Relaxed crystal structures

Na3Ge (P42/mnm), relaxed in r2SCAN:
{"group": "P4_2/mnm", "cell": {"a": 7.623, "c": 8.337}, "sites": [["Ge", "4f", 0.3756, 0.3756, 0], ["Na", "4c", 0, 0.5, 0], ["Na", "8j", 0.171, 0.171, 0.2558]]}

GeAs3 (R-3m), relaxed in r2SCAN:
{"group": "R-3m", "cell": {"a": 3.746, "c": 48.4}, "sites": [["Ge", "6c", 0, 0, 0.0254], ["As", "6c", 0, 0, 0.2846], ["As", "6c", 0, 0, 0.4478], ["As", "6c", 0, 0, 0.1413]]}

Sn3Ge (P-4), relaxed in r2SCAN:
{"group": "P-4", "cell": {"a": 6.017, "c": 10.938}, "sites": [["Ge", "1a", 0, 0, 0], ["Ge", "1c", 0.5, 0.5, 0], ["Ge", "1b", 0, 0, 0.5], ["Sn", "1d", 0.5, 0.5, 0.5], ["Sn", "4h", 0.1675, 0.3298, 0.1328], ["Sn", "4h", 0.3226, 0.157, 0.3582]]}

Sn3Ge (C2), relaxed in r2SCAN:
{"group": "C2", "cell": {"a": 8.268, "b": 8.964, "c": 7.435, "beta": 106.6}, "sites": [["Ge", "4c", 0.91, 0.25, 0.1072], ["Sn", "4c", 0.3976, 0.2311, 0.1198], ["Sn", "4c", 0.0215, 0.0019, 0.3149], ["Sn", "4c", 0.3754, 0.9751, 0.3259]]}

Sn3Ge (P2/c), relaxed in r2SCAN:
{"group": "P2/n", "cell": {"a": 6.019, "b": 21.864, "c": 6.018, "beta": 90.02}, "sites": [["Ge", "2e", 0.75, 0.126, 0.75], ["Sn", "2e", 0.25, 0.1283, 0.25], ["Ge", "2e", 0.75, 0.378, 0.75], ["Ge", "2e", 0.25, 0.3761, 0.25], ["Sn", "4g", 0.0752, 0.056, 0.9094], ["Sn", "4g", 0.9054, 0.198, 0.4289], ["Sn", "4g", 0.0787, 0.3108, 0.5837], ["Sn", "4g", 0.9196, 0.4433, 0.0818]]}

Sn3Ge (Pmn21), relaxed in r2SCAN:
{"group": "Pmn2_1", "cell": {"a": 4.484, "b": 8.998, "c": 6.352}, "sites": [["Ge", "2a", 0, 0.1166, 0.003], ["Sn", "2a", 0, 0.6314, 1.004], ["Sn", "2a", 0, 0.8861, 0.7388], ["Sn", "2a", 0, 0.3626, 0.7714]]}

GeTe3 (P3m1), relaxed in r2SCAN:
{"group": "P3m1", "cell": {"a": 4.19, "c": 24.494}, "sites": [["Te", "1a", 0, 0, 0], ["Ge", "1b", "1/3", "2/3", 0.0592], ["Te", "1c", "2/3", "1/3", 0.144], ["Te", "1a", 0, 0, 0.2212], ["Te", "1b", "1/3", "2/3", 0.2982], ["Ge", "1c", "2/3", "1/3", 0.3834], ["Te", "1a", 0, 0, 0.4423], ["Te", "1b", "1/3", "2/3", 0.5752], ["Ge", "1c", "2/3", "1/3", 0.6337], ["Te", "1a", 0, 0, 0.7215], ["Te", "1b", "1/3", "2/3", 0.7974], ["Te", "1c", "2/3", "1/3", 0.8732]]}

Sn3Ge (Pna21), relaxed in r2SCAN:
{"group": "Pna2_1", "cell": {"a": 7.739, "b": 8.95, "c": 7.378}, "sites": [["Ge", "4a", 0.0789, 0.1264, 0], ["Sn", "4a", 0.0858, 0.6238, -0.0003], ["Sn", "4a", 0.0729, 0.1142, 0.3624], ["Sn", "4a", 0.0952, 0.6354, 0.3852]]}

Sn3Ge (Pmn21), relaxed in PBEsol:
{"group": "Pmn2_1", "cell": {"a": 4.453, "b": 7.755, "c": 7.319}, "sites": [["Ge", "2a", 0, 0.0758, 0], ["Sn", "2a", 0, 0.4118, 0.5054], ["Sn", "2a", 0, 0.0716, 0.3671], ["Sn", "2a", 0, 0.4002, 0.8895]]}

Sn3Ge (Cc), relaxed in PBEsol:
{"group": "Cc", "cell": {"a": 22.565, "b": 8.933, "c": 7.721, "beta": 103.26}, "sites": [["Ge", "4a", 0, 0.8756, 0], ["Ge", "4a", 0.1662, 0.3768, 0.7727], ["Ge", "4a", 0.3315, 0.8752, 0.5457], ["Sn", "4a", -0.0016, 0.3748, -0.006], ["Sn", "4a", 0.1662, 0.873, 0.7741], ["Sn", "4a", 0.333, 0.3751, 0.551], ["Sn", "4a", 0.1215, 0.8639, 0.0872], ["Sn", "4a", 0.1274, 0.3863, 0.071], ["Sn", "4a", 0.2866, 0.3648, 0.8594], ["Sn", "4a", 0.2944, 0.8848, 0.8483], ["Sn", "4a", 0.453, 0.8632, 0.6219], ["Sn", "4a", 0.462, 0.3862, 0.6487]]}

Sn3Ge (Pmc21), relaxed in r2SCAN:
{"group": "Pmc2_1", "cell": {"a": 4.471, "b": 7.76, "c": 7.379}, "sites": [["Ge", "2a", 0, 0.8376, 0], ["Sn", "2b", 0.5, 0.3299, 0.0012], ["Sn", "2a", 0, 0.8458, 0.3628], ["Sn", "2b", 0.5, 0.3213, 0.3864]]}
